Relaxed structures: In0.9375Ga0.0625As/In0.625Al0.375P on In0.625Al0.375As(001)

Each layer is strained to the substrate's lattice, and an alloy is one quasirandom cell.

Bulk In0.625Al0.375P, strained in its (001) plane (In0.625Al0.375P), relaxed in r2SCAN+rVV10:
{"group": "Pm", "cell": {"a": 8.383, "b": 8.383, "c": 10.973, "beta": 90.0}, "sites": [["Al", "1a", 0.5035, 0, 0.5687], ["Al", "1b", 0.5032, 0.5, 0.5676], ["Al", "1b", 0.5043, 0.5, 0.0573], ["Al", "1b", 0.9963, 0.5, 0.5664], ["Al", "2c", 0.746, 0.254, 0.8077], ["In", "1a", 0.5041, 0, 0.0577], ["In", "1a", 0.9951, 0, 0.5676], ["In", "1a", 0.9959, 0, 0.0573], ["In", "1b", 0.996, 0.5, 0.0568], ["In", "2c", 0.2543, 0.2545, 0.8076], ["In", "2c", 0.2548, 0.2544, 0.3169], ["In", "2c", 0.7457, 0.2545, 0.3185], ["P", "1a", 0.25, 0, 0.1871], ["P", "1a", 0.2626, 0, 0.682], ["P", "1a", 0.7359, 0, 0.6973], ["P", "1a", 0.7501, 0, 0.1928], ["P", "1b", 0.2497, 0.5, 0.6713], ["P", "1b", 0.2634, 0.5, 0.1764], ["P", "1b", 0.7365, 0.5, 0.1819], ["P", "1b", 0.7497, 0.5, 0.6868], ["P", "2c", 0.5011, 0.2501, 0.4569], ["P", "2c", 0.5127, 0.2633, 0.9347], ["P", "2c", 0.9878, 0.2499, 0.924], ["P", "2c", 0.9994, 0.2635, 0.4461]]}

A superlattice of the two layers (7 Al, 24 As, 1 Ga, 40 In and 24 P atoms), relaxed in r2SCAN:
96
Lattice="8.3835 0 0 0 8.3835 0 0 0 35.0778" pbc="T T T"
In 0.018 0.004 0.802
In 0.019 4.187 0.845
In 4.173 0.004 0.852
In 4.173 4.187 0.86
As 2.082 0.015 2.407
As 6.301 0.005 2.358
As 2.091 4.176 2.425
As 6.292 4.187 2.376
In 6.292 2.091 3.928
In 2.092 6.292 3.939
In 6.293 6.292 3.91
In 2.091 2.09 3.996
As 4.222 2.094 5.518
As 8.353 2.095 5.526
As 4.202 6.29 5.469
As 8.374 6.288 5.476
In 4.222 4.215 7.049
In 4.222 8.361 7.05
In 8.355 4.215 7.052
In 8.354 8.36 7.053
As 2.096 -0.001 8.553
As 2.096 4.192 8.557
As 6.289 4.292 8.659
As 6.288 8.283 8.656
In 2.092 2.093 10.098
In 6.292 2.093 10.1
In 2.093 6.29 10.098
Ga 6.29 6.29 10.102
As 4.291 6.291 11.537
As 0 2.084 11.65
As 4.192 2.093 11.633
As 8.284 6.299 11.552
In 4.216 4.218 13.132
In 8.36 4.218 13.138
In 4.215 8.357 13.142
In 8.358 8.356 13.181
As 2.099 4.218 14.654
As 6.285 4.197 14.71
As 2.115 8.359 14.692
As 6.266 8.379 14.747
In 2.121 2.113 16.206
In 6.262 2.112 16.273
In 2.121 6.271 16.256
In 6.261 6.272 16.283
As 0.02 2.089 17.752
As 4.17 2.195 17.84
As 0.01 6.294 17.774
As 4.18 6.19 17.863
In 0.015 0.005 19.316
In 4.177 0.006 19.295
In 0.015 4.185 19.294
Al 4.179 4.187 19.281
P 2.216 4.189 20.643
P 6.17 4.187 20.595
P 6.283 0.004 20.726
P 2.102 0.002 20.773
In 6.247 2.135 22.112
In 6.248 6.247 22.104
In 2.14 2.135 22.168
In 2.141 6.249 22.163
P 8.361 2.211 23.533
P 8.36 6.173 23.528
P 4.221 2.097 23.66
P 4.222 6.286 23.655
Al 8.343 4.193 24.841
Al 4.231 -0.001 24.869
Al 4.229 4.193 24.857
In 8.333 8.383 24.853
P 2.095 4.192 25.969
P 2.203 0 26.091
P 6.285 4.192 26.155
P 6.168 0 26.276
In 2.136 2.137 27.462
Al 6.253 2.133 27.465
In 2.136 6.247 27.462
Al 6.253 6.251 27.465
P 8.279 2.098 28.721
P 8.279 6.286 28.721
P 4.303 2.217 28.852
P 4.303 6.167 28.852
In 4.237 0 30.174
In 8.338 -0.001 30.166
Al 4.236 4.193 30.205
In 8.339 4.192 30.171
P 2.192 4.193 31.471
P 6.189 4.194 31.576
P 2.094 8.382 31.553
P 6.289 8.382 31.66
In 2.116 2.118 32.975
In 2.116 6.266 32.98
In 6.27 2.118 33.053
In 6.269 6.265 33.061
P 0.023 2.115 34.44
P 0.025 6.267 34.45
P 4.169 2.099 34.483
P 4.167 6.284 34.493
